Relaxed structures: amorphous Hf33Y25Si24Zr18 oxide

A learned potential made each cell by melting and quenching, and DFT then relaxed it at 0 K.

A cell of the glass, with its volume free (Hf12O64Si8Y8Zr6), relaxed in r2SCAN+rVV10:
98
Lattice="10.7443 0 0 0 10.7443 0 0 0 10.7443" pbc="T T T"
O 3.86 8.637 0.099
Hf 3.147 0.659 0.304
O 1.366 7.661 0.435
O 0.318 1.438 0.523
Zr 7.222 2.224 0.617
O 5.581 3.404 0.873
Y 5.075 6.969 1.02
Si 2.522 8.591 1.04
O 7.434 6.599 1.234
O 1.841 10.044 1.202
O 3.247 5.25 1.318
O 0.731 3.667 1.422
Y 7.707 9.59 1.356
O 8.884 2.807 1.637
Y 1.065 5.876 1.758
Si 0.852 2.109 1.927
O 9.855 9.93 1.941
O 6.906 0.784 2.088
O 2.445 1.752 2.132
O 4.145 0.089 2.249
O 5.932 8.635 2.186
O 3.074 8.124 2.552
Y 4.498 4.104 2.819
O 5.385 6.074 3.014
O 0.474 7.775 3.025
Si 10.031 8.903 3.151
O 0.08 1.895 3.309
O 8.562 8.251 3.291
O 4.971 2.027 3.378
Hf 7.253 6.673 3.435
Si 3.367 1.18 3.453
Si 6.381 1.254 3.543
Hf 9.383 3.294 3.541
O 7.97 4.79 3.609
Hf 4.697 9.246 3.573
O 0.182 4.858 3.7
O 7.48 2.293 4.089
O 2.909 10.494 4.298
Hf 1.806 8.603 4.446
O 6.023 10.687 4.408
O 2.956 2.453 4.46
O 10.648 9.653 4.475
O 6.136 8.144 4.658
O 5.084 4.553 5.077
O 3.682 8.069 5.108
Si 0.479 5.35 5.233
O 1.475 6.669 5.289
O 7.075 6.067 5.508
O 9.273 3.114 5.624
Zr 7.025 3.846 5.567
Hf 5.138 6.726 5.819
O 9.865 5.698 5.951
O 1.232 4.138 6.097
Y 6.817 9.669 6.216
Y 3.493 3.544 6.262
O 5.86 2.332 6.417
O 8.721 8.576 6.368
O 1.376 9.042 6.497
Hf 10.117 10 6.498
O 8.544 0.485 6.572
O 0.691 0.965 6.729
O 3.61 5.863 6.871
Hf 10.625 2.776 7.005
Y 8.506 6.61 7.197
O 4.496 10.415 7.25
O 7.474 4.469 7.425
Zr 2.18 7.151 7.388
O 5.837 7.844 7.389
Zr 2.446 10.654 7.549
O 3.183 1.817 7.579
Hf 5.174 1.505 8.11
O 0.253 6.829 8.231
O 3.194 8.535 8.289
O 6.651 10.368 8.319
O 9.927 10.058 8.535
O 4.804 3.599 8.573
O 0.236 4.126 8.63
Hf 8.36 0.644 8.665
O 9.698 2.157 8.728
Hf 5.06 9.104 8.975
O 6.838 2.164 9.232
Hf 6.677 4.412 9.21
Si 0.616 5.604 9.219
O 2.261 5.628 9.218
O 7.9 6.214 9.302
O 1.96 10.71 9.454
O 4.739 0.283 9.884
O 5.269 5.653 10.027
Zr 3.656 4.344 10.151
O 6.495 8.261 10.27
O 8.219 3.844 10.357
O 2.98 2.545 10.458
Zr 10.126 3.292 10.507
Si 7.829 7.253 10.522
Y 10.735 9.891 10.619
O 8.337 0.456 10.665
O 10.623 5.441 10.653
O 9.038 8.292 10.695

A cell of the glass, with its volume free (Hf11O67Si9Y10Zr6), relaxed in r2SCAN+rVV10:
103
Lattice="11.1429 0 0 0 11.1429 0 0 0 11.1429" pbc="T T T"
O 9.875 2.9 0.028
O 1.361 3.493 0.022
O 3.956 4.123 0.139
O 6.533 7.026 0.064
Si 7.48 8.325 0.251
O 6.17 1.806 0.546
O 1.266 6.091 0.578
O 8.691 0.318 1.022
Zr 2.399 7.892 1.035
Y 5.395 5.6 1.213
Zr 10.957 4.197 1.282
Si 0.913 11.085 1.436
O 4.316 7.492 1.704
O 7.256 8.998 1.736
Y 3.076 2.98 1.814
O 1.777 1.253 1.888
O 1.653 9.71 1.883
Si 5.909 2.01 2.152
O 5.257 3.52 2.431
O 4.674 1.017 2.547
O 10.94 0.037 2.641
O 10.316 2.696 2.575
Zr 9.021 1.091 2.724
O 10.623 5.737 2.721
O 1.324 3.851 2.754
O 9.462 8.221 2.948
O 7.242 1.958 3.029
O 2.076 7.534 3.134
Si 8.067 9.091 3.114
O 5.892 6.21 3.361
Hf 0.82 1.953 3.66
Si 9.84 6.775 3.669
Hf 4.089 7.417 3.672
O 3.489 5.429 3.771
O 8.445 10.52 3.795
Y 0.768 9.313 3.936
O 2.886 2.377 4.03
Y 1.394 5.548 4.219
O 3.963 9.53 4.24
Hf 3.746 0.494 4.343
O 8.574 6.083 4.336
O 7.18 8.55 4.358
O 1.635 0.226 4.578
O 11.026 7.292 4.678
O 10.246 1.408 4.822
Y 4.735 3.836 4.756
Hf 6.811 6.639 5.074
O 5.162 1.635 5.311
O 4.877 7.423 5.573
O 0.202 3.572 5.69
O 1.93 8.86 5.885
O 10.424 9.527 5.986
Y 8.088 9.857 6.013
Si 10.283 2.365 6.125
O 3.125 3.991 6.216
O 6.149 5.064 6.178
O 1.494 6.214 6.393
Hf 4.037 9.058 6.407
O 3.52 11.095 6.419
O 8.823 2.945 6.554
O 7.897 7.618 6.714
O 5.839 9.96 6.664
O 10.109 6.091 6.818
Hf 0.322 7.912 6.798
Y 1.183 11.007 6.805
O 7.564 0.673 6.995
Hf 5.329 0.761 7.184
O 10.924 1.53 7.364
Hf 0.481 4.828 7.413
Si 7.848 2.155 7.591
O 6.408 2.907 7.731
Si 3.289 3.522 7.705
Si 8.909 6.789 7.656
O 3.914 2.097 8.03
Hf 6.119 5.243 8.191
O 0.887 9.263 8.205
O 5.526 7.06 8.449
O 1.858 3.661 8.528
O 8.149 5.644 8.508
O 9.839 7.802 8.529
O 3.626 9.123 8.457
O 4.193 4.553 8.648
O 10.338 3.901 8.687
O 1.831 0.578 8.813
O 0.861 6.114 9.04
O 8.406 2.025 9.136
O 5.711 0.66 9.185
Y 0.342 2.052 9.622
Hf 1.971 9.963 9.701
Y 5.201 2.69 9.873
Zr 4.858 8.272 9.891
Hf 8.811 4.058 9.956
O 6.698 4.3 10.074
Zr 2.366 5.134 10.236
Zr 10.671 7.183 10.372
O 6.71 9.36 10.356
Y 7.432 0.344 10.486
O 3.578 6.753 10.55
O 0.929 8.508 10.796
O 0.639 0.071 11.002
O 3.447 9.367 11.012
O 9.771 5.456 11.093
O 9.042 8.154 11.109

A cell of the glass, with its volume free (Hf11O64Si8Y8Zr7), relaxed in r2SCAN+rVV10:
98
Lattice="10.8536 0 0 0 10.8536 0 0 0 10.8536" pbc="T T T"
Y 1.144 1.845 0.044
Hf 1.445 5.634 0.015
O 9.25 8.859 0.242
O 6.579 3.57 0.343
O 1.893 10.69 0.501
Zr 5.533 1.743 0.591
Hf 8.643 2.322 0.777
O 0.494 4.046 0.85
Y 4.74 4.917 0.752
Hf 3.57 9.779 0.847
O 0.967 7.181 1.171
O 6.635 8.231 1.325
O 3.595 7.885 1.555
O 10.407 1.644 1.733
O 4.356 0.623 1.91
O 8.706 3.918 2.11
O 7.248 1.69 2.194
O 2.841 5.087 2.167
Y 9.968 8.239 2.246
O 4.788 3.156 2.309
O 6.056 5.768 2.289
Si 6.845 7.169 2.537
Hf 10.517 4.27 2.744
O 8.427 6.883 2.725
Zr 2.311 7.057 2.741
O 8.904 9.963 2.993
Y 6.697 3.869 3.248
Si 0.127 1.483 3.266
O 1.138 2.811 3.27
O 0.404 6.002 3.357
Si 4.4 0.361 3.509
Hf 3.188 3.501 3.527
O 3.847 9.7 3.501
O 1.033 0.211 3.562
O 1.047 8.519 3.606
Hf 8 0.567 3.805
O 6.224 7.606 4.046
O 5.863 0.493 4.171
O 9.689 1.682 4.183
O 3.477 1.475 4.343
O 4.64 4.452 4.639
Si 0.97 9.795 4.597
O 9.985 4.35 4.803
O 3.033 6.836 4.788
O 7.291 2.53 4.966
O 2.282 4.565 5.021
O 7.343 5.246 5.046
Zr 0.527 5.742 5.419
Si 6.704 6.696 5.387
Y 4.262 8.627 5.368
O 10.477 9.832 5.446
Si 3.713 5.471 5.582
O 2.24 9.94 5.604
O 7.778 10.688 5.731
O 5.208 6.564 6.124
Hf 8.483 3.753 6.15
O 10.394 7.229 6.246
O 7.59 7.725 6.232
Zr 6.233 1.233 6.314
Hf 2.957 0.854 6.383
O 4.813 10.462 6.485
Zr 8.964 9.2 6.555
O 1.548 2.198 6.65
O 4.427 2.088 7.011
O 0.327 4.646 7.142
O 3.329 5.31 7.157
O 9.839 2.523 7.362
O 7.303 2.615 7.473
O 3.392 8.322 7.476
Si 0.504 3.075 7.565
O 8.22 5.04 7.63
O 9.378 10.698 7.97
O 6.673 0.333 8.159
Y 9.838 6.387 8.235
O 2.928 10.769 8.265
Y 3.584 3.526 8.512
Si 2.497 9.182 8.547
O 5.477 4.515 8.604
Y 4.568 6.633 8.592
O 8.95 8.406 8.58
Hf 5.096 10.091 8.596
Hf 8.432 1.467 8.712
O 0.926 9.063 8.711
O 6.086 8.431 8.859
O 1.262 3.013 9.021
O 0.722 6.306 9.311
Zr 7.271 4.642 9.475
Hf 10.17 9.778 9.6
O 8.817 3.241 9.837
O 3.421 8.793 9.85
O 3.264 5.435 10.044
O 8.54 6.175 10.08
O 10.087 0.924 10.151
O 6.045 6.266 10.303
Zr 7.458 7.834 10.328
O 7.391 1.158 10.503
O 4.957 10.785 10.473
O 3.947 2.672 10.56

A cell of the glass, with its volume free (Hf12O64Si8Y8Zr6), relaxed in r2SCAN+rVV10:
98
Lattice="10.6595 0 0 0 10.6595 0 0 0 10.6595" pbc="T T T"
O 6.68 1.795 0.093
Y 7.724 10.39 0.071
Y 1.397 4.577 0.338
Si 2.081 8.075 0.426
Hf 0.771 0.489 0.587
O 1.468 2.469 0.772
O 9.834 4.375 0.762
Hf 8.574 2.67 1
O 3.802 4.886 1.036
Y 9.447 7.87 0.957
O 4.228 2.227 1.061
O 1.242 6.793 1.091
Y 5.482 8.155 1.431
O 7.551 8.648 1.372
O 3.126 8.666 1.49
O 9.98 10.097 1.696
O 5.162 10.529 1.694
O 7.244 3.786 1.983
O 7.812 1.027 2.179
O 1.932 0.472 2.347
Hf 5.815 1.732 2.294
Zr 2.711 2.363 2.428
O 5.899 5.842 2.413
Si 4.346 5.297 2.532
O 8.524 6.305 2.575
O 9.984 2.331 2.725
O 1.058 4.411 2.848
Si 7.372 5.18 2.808
O 3.617 6.61 3.027
Hf 3.532 10.027 3.217
O 3.941 4.002 3.408
Zr 9.35 0.28 3.463
O 4.077 1.307 3.495
Y 1.461 6.619 3.523
O 5.053 8.631 3.5
Si 0.178 3.327 3.717
O 6.2 2.545 4.061
O 2.031 8.724 4.224
O 1.488 2.562 4.432
O 7.515 4.87 4.394
O 9.254 9.18 4.385
O 0.437 0.39 4.734
O 9.823 3.799 4.893
Y 8.471 6.914 4.984
O 10.631 7.146 4.975
O 8.24 1.003 5.079
Zr 4.142 7.712 5.077
O 2.717 6.216 5.294
O 4.023 9.964 5.263
Zr 7.462 2.963 5.405
O 5.79 6.527 5.513
Hf 0.389 9.092 5.535
Y 3.247 3.942 5.57
Si 1.399 1.249 5.865
O 2.971 1.781 6.207
O 6.256 1.571 6.595
O 8.162 8.339 6.649
O 1.475 4.511 6.676
O 1.661 10.385 6.681
Hf 7.675 10.406 6.651
Hf 4.504 0.484 6.806
O 0.376 2.074 6.855
Hf 10.251 4.138 6.912
O 6.593 4.24 6.919
Si 5.752 5.662 6.93
O 9.255 5.892 6.994
O 4.237 5.099 7.128
O 3.712 7.86 7.115
O 9.687 10.286 7.097
O 5.918 9.577 7.191
O 8.679 2.823 7.385
Y 2.289 6.297 7.611
O 0.602 8.095 7.613
O 6.248 6.746 8.029
Hf 9.285 7.683 8.129
Hf 9.746 1.233 8.29
O 3.783 10.112 8.399
O 7.76 0.67 8.505
Zr 6.56 2.767 8.645
Hf 5.025 8.258 8.606
Hf 1.838 9.653 8.634
O 4.828 1.719 8.665
O 10.639 4.398 9.004
O 0.773 0.579 9.122
O 2.882 5.173 9.459
O 5.457 4.229 9.575
O 2.733 7.919 9.56
O 8.941 8.917 9.633
O 8.118 3.736 9.804
O 9.12 6.381 9.82
Si 9.328 4.789 9.916
Si 4.379 5.255 10.141
O 5.69 9.513 10.08
Zr 4.483 0.598 10.319
O 4.938 6.79 10.295
O 2.643 0.035 10.481
O 9.54 1.334 10.469
O 0.812 9.021 10.616

A cell of the glass, with its volume free (Hf11O65Si8Y10Zr6), relaxed in r2SCAN+rVV10:
100
Lattice="10.8214 0 0 0 10.8214 0 0 0 10.8214" pbc="T T T"
O 4.761 9.727 0.152
O 5.444 1.382 0.496
O 9.743 3.546 0.454
Hf 10.555 5.337 0.592
Zr 5.942 5.632 0.591
O 3.33 3.52 0.728
O 6.872 3.769 0.808
Hf 3.439 8.23 0.847
O 4.064 6.294 0.989
Zr 7.428 0.922 1.158
O 9.899 7.184 1.207
Si 0.416 8.23 1.221
O 0.555 1.014 1.317
O 1.815 9.375 1.253
O 8.139 9.79 1.412
O 1.593 6.992 1.46
O 0.979 4.248 1.9
Hf 2.763 5.125 2.006
Hf 4.414 2.294 2.097
Hf 10.57 2.599 2.09
O 8.668 2.025 2.213
O 7.032 6.068 2.194
O 10.539 9.236 2.466
O 3.796 0.339 2.587
O 4.903 4.295 2.646
O 4.61 8.462 2.551
Si 8.919 9.468 2.827
O 6.241 1.755 2.904
Y 7.434 3.908 2.865
Y 1.447 10.643 3.122
O 9.513 4.584 3.178
Si 4.383 9.856 3.406
O 3.204 2.825 3.682
Y 6.357 7.392 3.694
O 8.39 8.213 3.695
O 8.721 10.761 3.809
O 0.549 1.746 3.921
O 2.881 5.644 3.865
O 5.861 10.011 4.035
O 3.116 9.573 4.366
Si 10.129 5.129 4.563
Zr 4.548 4.486 4.743
O 6.593 4.93 4.7
Hf 6.855 0.844 4.77
O 10.729 6.657 4.763
O 0.646 4.267 4.881
O 8.256 2.296 5.272
O 5.588 2.512 5.333
Zr 1.952 2.628 5.293
O 4.635 6.645 5.256
O 0.748 10.147 5.33
Y 10.01 0.845 5.579
Zr 1.758 6.009 5.638
O 9.084 5.014 5.826
O 6.835 7.786 5.929
Y 8.994 8.285 5.923
O 2.919 4.224 6.027
O 3.168 1.106 6.25
Hf 7.289 3.845 6.31
Si 5.297 7.543 6.426
Zr 2.475 9.795 6.428
O 8.524 10.316 6.408
O 6.2 0.352 6.593
O 2.087 7.748 6.559
O 0.54 2.219 6.736
O 4.521 8.892 6.887
O 5.256 4.254 6.958
Hf 4.883 1.842 7.237
O 0.771 5.609 7.38
O 6.947 2.392 7.876
O 7.674 5.011 7.858
Hf 9.627 5.52 7.881
O 5.343 6.714 7.851
O 9.624 7.552 7.916
Hf 7.692 0.383 8.123
O 9.788 0.875 8.193
Si 10.684 2.235 8.208
Si 4.892 5.171 8.273
O 1.726 9.81 8.265
O 9.725 3.498 8.361
O 3.834 2.677 8.672
O 3.322 5.275 8.659
Y 1.522 7.392 8.691
O 5.151 0.317 8.861
O 7.49 9.451 8.994
Y 5.389 8.712 9.074
O 1.02 2.246 9.338
O 5.723 4.689 9.565
Y 7.835 3.549 9.691
Hf 2.527 3.658 9.694
O 3.32 7.957 9.739
O 9.177 5.748 9.896
O 7.933 1.263 10.129
O 1.204 5.294 10.107
Y 8.662 7.943 10.137
Y 1.106 0.02 10.166
Si 4.52 0.425 10.371
O 0.137 8.688 10.423
O 6.533 7.295 10.456
O 3.011 0.852 10.582

A cell of the glass, with its volume free (Hf12O66Si9Y8Zr6), relaxed in r2SCAN+rVV10:
101
Lattice="10.9254 0 0 0 10.9254 0 0 0 10.9254" pbc="T T T"
Zr 10.549 4.55 0.038
Hf 7.048 4.561 0.045
Si 5.055 8.789 0.12
O 3.122 2.668 0.209
O 8.793 5.654 0.327
O 4.932 4.481 0.44
Hf 1.074 8.033 0.633
O 2.522 5.296 0.684
Hf 0.136 0.329 0.826
O 7.566 2.633 0.786
O 10.907 6.624 1.491
O 8.103 8.346 1.565
O 6.705 5.823 1.687
Y 4.571 6.415 1.715
O 5.078 8.633 1.707
O 9.171 10.641 1.671
Si 3.04 2.157 1.788
O 1.12 9.67 1.76
O 1.712 1.24 1.902
O 0.419 4.205 1.914
O 4.418 1.385 1.985
O 10.208 1.871 2.014
O 2.471 7.468 2
Zr 8.621 6.476 2.156
O 6.766 0.247 2.397
Hf 8.201 1.556 2.381
Zr 1.621 5.636 2.74
O 2.69 3.293 2.872
O 8.83 4.467 2.953
Zr 0.688 2.63 3.193
Y 2.531 9.174 3.472
O 3.548 5.706 3.58
Y 8.046 9.578 3.554
O 6.982 2.66 3.677
O 9.332 7.55 3.83
Y 5.333 1.025 4.034
Si 7.888 3.942 4.144
O 8.755 0.698 4.379
O 0.8 4.331 4.453
O 6.862 5.145 4.478
O 1.375 6.929 4.479
O 3.146 0.104 4.552
O 6.132 10.03 4.595
O 0.458 1.516 4.897
O 0.799 9.464 4.884
O 3.884 8.221 5.017
O 8.848 3.479 5.389
Hf 10.579 7.859 5.356
Hf 3.201 6.418 5.456
O 6.5 7.318 5.717
Hf 1.601 0.117 5.926
Si 6.326 5.738 5.873
Zr 9.576 1.565 5.993
Si 0.598 4.542 6.032
O 8.96 8.967 5.985
Hf 5.496 9.01 6.117
O 4.767 5.318 6.185
O 5.19 1.903 6.366
O 10.519 5.845 6.4
O 1.96 5.157 6.69
O 2.647 1.571 6.942
O 0.042 3.321 6.945
O 7.034 4.889 7.063
O 10.793 0.389 7.226
O 6.934 9.885 7.236
Si 4.18 1.045 7.297
O 4.325 10.343 7.262
O 2.891 7.388 7.37
O 0.023 8.167 7.426
Si 8.239 9.004 7.447
O 8.529 2.123 7.688
Y 9.057 4.419 7.655
O 1.952 9.943 7.693
Y 5.187 3.765 7.924
Hf 1.119 6.668 8.043
O 7.853 7.508 8.118
O 5.246 7.958 8.089
Hf 3.428 8.858 8.684
O 9.048 9.623 8.705
O 4.226 1.61 8.829
Hf 0.179 9.924 8.767
Y 1.856 2.148 9.031
Si 6.47 7.355 8.986
O 3.287 4.234 9.15
O 0.132 5.574 9.328
O 6.374 2.952 9.547
O 6.347 5.826 9.481
O 1.607 8.12 9.548
Hf 8.257 1.86 9.635
O 8.848 3.825 9.756
O 1.333 0.212 10.02
O 9.699 0.613 10.214
O 7.136 0.245 10.31
O 0.39 2.862 10.347
O 6.564 8.418 10.301
O 4.449 10.11 10.299
O 4.071 7.63 10.447
O 10.47 9.178 10.736
Y 5.315 1.253 10.798
Si 3.446 4.286 10.755
Zr 8.425 9.669 10.91
